Relaxed point defects in SnTi2O6 (P42/mnm)

Each is one defect in a periodic cell, named by the atoms that it adds and removes. Nearby atoms may have rearranged, and its site needn't be the most stable one. Unless it was free, the lattice is the bulk crystal's, which may come from another functional.

One O vacancy (O59Sn10Ti20, charge +1, atomic moments summing to 0.7 μB), loosely relaxed in r2SCAN:
89
Lattice="0 4.6531 9.1149 9.3061 4.6531 0 -4.6531 9.3061 0" pbc="T T T"
O 1.5 1.481 0.004
O -1.437 3.21 0.005
Sn 0.032 4.629 0.015
O 1.471 6.086 -0.001
O 6.161 6.111 0.019
O -1.471 7.847 0.01
O 3.204 7.859 -0.001
Sn -4.621 9.329 0.035
Sn -0.047 9.29 0.003
Sn 4.655 9.31 0.002
O 6.084 10.773 0.018
O 3.208 12.507 0.016
Ti 2.501 2.493 1.388
Ti -2.321 6.968 1.497
Ti 2.344 6.982 1.504
Ti 7.008 7.061 1.516
Ti 2.24 11.562 1.458
O 0.955 3.666 1.611
O 5.582 3.701 1.562
O -0.922 5.576 1.575
O 3.732 5.58 1.569
O 8.462 5.629 1.641
O -3.68 8.445 1.645
O 0.926 8.377 1.564
O 5.595 8.38 1.581
O -0.98 10.247 1.603
O 3.707 10.234 1.581
O 3.268 3.256 2.949
O 1.4 6.049 2.968
O 6.07 6.03 2.966
O -1.372 7.885 2.982
O 3.268 7.912 2.957
O 7.9 7.936 2.99
O 1.385 10.685 2.967
O 6.033 10.712 2.975
O 3.207 12.518 3.001
Ti -0.01 4.698 3.07
Ti 4.69 4.685 3.056
Ti 0.002 9.248 3.057
Ti 4.64 9.334 3.053
Ti 4.467 13.793 3.059
O 3.79 5.525 4.544
Sn 2.353 6.984 4.537
Sn -2.354 11.595 4.516
O 5.555 13.124 4.532
O 3.821 14.865 4.529
O 0.855 3.785 4.557
O -0.879 5.537 4.564
Sn 6.975 6.969 4.552
O 0.897 8.424 4.559
O 5.529 8.429 4.555
O -0.86 10.15 4.555
O 3.769 10.176 4.559
Sn 2.27 11.575 4.583
Sn 6.973 11.632 4.556
O 0.868 13.066 4.552
Ti 0.004 4.604 6.076
O 1.402 6.038 6.104
O -1.397 7.909 6.139
O 3.27 7.906 6.131
O 7.916 7.907 6.133
Ti -0.031 9.296 6.077
Ti 4.653 9.269 6.073
O 6.057 10.705 6.14
O -1.414 12.537 6.104
O 3.249 12.564 6.109
Ti 0.014 13.945 6.083
Ti 4.658 13.926 6.088
O 1.399 15.346 6.133
O -3.273 10.689 6.195
O 1.378 10.682 6.174
Ti 2.257 6.921 7.535
O 0.932 8.346 7.537
O 5.61 8.384 7.528
O 3.742 10.26 7.53
O 0.921 13.021 7.537
O 5.575 13.015 7.537
O -0.942 14.872 7.522
O 3.707 14.886 7.536
O -0.928 10.224 7.557
O 8.397 10.243 7.556
Ti -2.318 11.608 7.574
Ti 2.339 11.625 7.61
Ti 7.003 11.6 7.59
O -3.719 13.046 7.551
Ti 2.362 16.299 7.594
O 3.256 7.899 9.043
Sn 4.712 9.361 9.103
O 1.42 15.397 9.094
